Relaxed crystal structures

KInF3 (P21/c), relaxed in r2SCAN+rVV10:
{"group": "P2_1/n", "cell": {"a": 6.185, "b": 6.565, "c": 8.763, "beta": 91.35}, "sites": [["In", "2a", 0, 0, 0], ["In", "2d", 0, 0, 0.5], ["K", "4e", 0.5174, 0.9503, 0.2418], ["F", "4e", 0.1167, 0.0741, 0.2179], ["F", "4e", 0.724, 0.1727, 0.0386], ["F", "4e", 0.164, 0.2536, 0.9164]]}

Cs6In5AlF18 (P-3m1), relaxed in r2SCAN+rVV10:
{"group": "P-3m1", "cell": {"a": 6.484, "c": 15.964}, "sites": [["Cs", "2c", 0, 0, 0.2595], ["Cs", "2d", "1/3", "2/3", 0.0848], ["Cs", "2d", "1/3", "2/3", 0.5765], ["In", "1a", 0, 0, 0], ["In", "2d", "1/3", "2/3", 0.3418], ["In", "2d", "1/3", "2/3", 0.8282], ["Al", "1b", 0, 0, 0.5], ["F", "6i", 0.1322, 0.8678, 0.434], ["F", "6i", 0.183, 0.817, 0.9037], ["F", "6i", 0.4859, 0.5141, 0.7537]]}

KNaIn2F6 (Pc), relaxed in r2SCAN+rVV10:
{"group": "Pn", "cell": {"a": 6.079, "b": 5.986, "c": 8.526, "beta": 89.96}, "sites": [["In", "2a", 0, 0.7482, 0], ["Na", "2a", 0.0003, 0.7412, 0.5017], ["In", "2a", 0.5076, 0.7684, 0.2534], ["K", "2a", 0.4979, 0.7696, 0.7498], ["F", "2a", 0.0452, 0.7661, 0.2407], ["F", "2a", 0.9404, 0.791, 0.7608], ["F", "2a", 0.7342, 0.9665, 0.0328], ["F", "2a", 0.2671, 0.5421, 0.9631], ["F", "2a", 0.2083, 0.0251, 0.9723], ["F", "2a", 0.7966, 0.4751, 0.0244]]}

RbNaIn2F6 (Pc), relaxed in r2SCAN+rVV10:
{"group": "Pn", "cell": {"a": 6.082, "b": 6.102, "c": 8.617, "beta": 89.31}, "sites": [["In", "2a", 0, 0.7508, 0], ["Na", "2a", 0.0023, 0.7446, 0.5007], ["In", "2a", 0.542, 0.7786, 0.244], ["Rb", "2a", 0.506, 0.7428, 0.7497], ["F", "2a", -0.032, 0.758, 0.2419], ["F", "2a", 0.9967, 0.7847, 0.7602], ["F", "2a", 0.7345, 0.9708, 0.0169], ["F", "2a", 0.2445, 0.5185, 0.9956], ["F", "2a", 0.222, 0.0091, 0.995], ["F", "2a", 0.7602, 0.5104, 0.0064]]}

RbLiIn2F6 (R3m), relaxed in r2SCAN+rVV10:
{"group": "R3m", "cell": {"a": 5.897, "c": 14.344}, "sites": [["Rb", "3a", 0, 0, 0], ["Li", "3a", 0, 0, 0.2484], ["In", "3a", 0, 0, 0.4906], ["In", "3a", 0, 0, 0.7509], ["F", "9b", 0.1621, 0.8379, 0.3389], ["F", "9b", 0.1672, 0.8328, 0.8347]]}

CsNaIn2F6 (Pc), relaxed in r2SCAN:
{"group": "Pn", "cell": {"a": 6.222, "b": 6.251, "c": 8.812, "beta": 88.81}, "sites": [["In", "2a", 0, 0.7515, 0], ["Na", "2a", 0.0031, 0.742, 0.501], ["In", "2a", 0.5533, 0.7875, 0.2417], ["Cs", "2a", 0.5071, 0.7419, 0.7498], ["F", "2a", 0.9639, 0.7578, 0.2389], ["F", "2a", 0.9999, 0.7872, 0.7641], ["F", "2a", 0.7412, 0.9719, 0.0212], ["F", "2a", 0.2355, 0.5188, 0.9971], ["F", "2a", 0.2241, -0.0002, 0.993], ["F", "2a", 0.7583, 0.5213, 0.0068]]}

CsKIn2F6 (Pc), relaxed in r2SCAN:
{"group": "Pn", "cell": {"a": 6.52, "b": 6.588, "c": 9.227, "beta": 86.16}, "sites": [["In", "2a", 0, 0.7683, 0], ["K", "2a", 0.0088, 0.7266, 0.5002], ["In", "2a", 0.569, 0.8087, 0.2458], ["Cs", "2a", 0.5157, 0.7312, 0.7488], ["F", "2a", 0.9509, 0.7748, 0.2284], ["F", "2a", 1.0102, 0.8165, 0.7744], ["F", "2a", 0.7392, 0.9602, 0.0269], ["F", "2a", 0.2376, 0.5637, 0.9984], ["F", "2a", 0.1954, 1.0195, 0.989], ["F", "2a", 0.7891, 0.5367, -0.0032]]}

CsKIn2F6 (Pc), relaxed in r2SCAN+rVV10:
{"group": "Pn", "cell": {"a": 6.444, "b": 6.527, "c": 9.153, "beta": 86.39}, "sites": [["In", "2a", 0, 0.7683, 0], ["K", "2a", 0.0082, 0.7274, 0.4998], ["In", "2a", 0.5624, 0.8048, 0.2454], ["Cs", "2a", 0.5157, 0.7303, 0.749], ["F", "2a", 0.9472, 0.7782, 0.2293], ["F", "2a", 0.0121, 0.8173, 0.773], ["F", "2a", 0.7313, 0.954, 0.0226], ["F", "2a", 0.2431, 0.5661, 1.0013], ["F", "2a", 0.1929, 0.0242, 0.9899], ["F", "2a", 0.7942, 0.5291, 0.997]]}

KIn(O2)F2 (P42/mmc), relaxed in r2SCAN:
{"group": "P4_2/mmc", "cell": {"a": 4.401, "c": 8.237}, "sites": [["In", "2e", 0, 0, 0.25], ["K", "2b", 0.5, 0.5, 0], ["O", "4j", 0.1758, 0, 0], ["F", "4i", 0, 0.5, 0.2134]]}

CsRbIn2F6 (Pc), relaxed in r2SCAN+rVV10:
{"group": "Pn", "cell": {"a": 6.53, "b": 6.662, "c": 9.368, "beta": 84.82}, "sites": [["In", "2a", 0, 0.7774, 0], ["Rb", "2a", 0.0134, 0.7216, 0.4959], ["In", "2a", 0.5601, 0.8109, 0.2453], ["Cs", "2a", 0.5198, 0.7244, 0.7489], ["F", "2a", 0.9311, 0.8066, 0.2242], ["F", "2a", 0.0316, 0.8208, 0.7761], ["F", "2a", 0.7149, 0.9282, 0.0098], ["F", "2a", 0.2569, 0.6028, 0.0094], ["F", "2a", 0.1653, 0.0447, 0.991], ["F", "2a", 0.8285, 0.5203, 1.0048]]}

CsKIn2F6 (Cm), relaxed in r2SCAN+rVV10:
{"group": "Cm", "cell": {"a": 16.207, "b": 4.325, "c": 5.504, "beta": 91.43}, "sites": [["K", "2a", 0.158, 0, 0.298], ["Cs", "2a", 0.8275, 0, 0.7764], ["In", "2a", 0.4525, 0, 0.3176], ["In", "2a", 0.5491, 0, 0.7291], ["F", "2a", 0.0707, 0, 0.7731], ["F", "2a", 0.9387, 0, 0.2518], ["F", "2a", 0.3233, 0, 0.3584], ["F", "2a", 0.6681, 0, 0.5878], ["F", "2a", 0.4314, 0, 0.9421], ["F", "2a", 0.5885, 0, 0.0915]]}

CsKIn2F6 (Pmn21), relaxed in r2SCAN+rVV10:
{"group": "Pmn2_1", "cell": {"a": 6.269, "b": 9.104, "c": 6.757}, "sites": [["Cs", "2a", 0, 0.0051, 0], ["K", "2a", 0, 0.7463, 0.4885], ["In", "2a", 0, 0.2529, 0.5096], ["In", "2a", 0, 0.5323, 0.928], ["F", "2a", 0, 0.0299, 0.448], ["F", "2a", 0, 0.4761, 0.5842], ["F", "4b", 0.2305, 0.2176, 0.7218], ["F", "4b", 0.2471, 0.7173, 0.808]]}

CsKIn2F6 (P21/m), relaxed in r2SCAN+rVV10:
{"group": "P2_1/m", "cell": {"a": 6.858, "b": 6.254, "c": 9.087, "beta": 96.57}, "sites": [["Cs", "2e", 0.2437, 0.25, 0.0173], ["K", "2e", 0.6971, 0.25, 0.7275], ["In", "2e", 0.1626, 0.25, 0.5631], ["In", "2e", 0.7783, 0.25, 0.2386], ["F", "2e", 0.8025, 0.25, 0.014], ["F", "2e", 0.8209, 0.25, 0.471], ["F", "4f", 0.0192, 0.0063, 0.7348], ["F", "4f", 0.4344, 0.5164, 0.785]]}
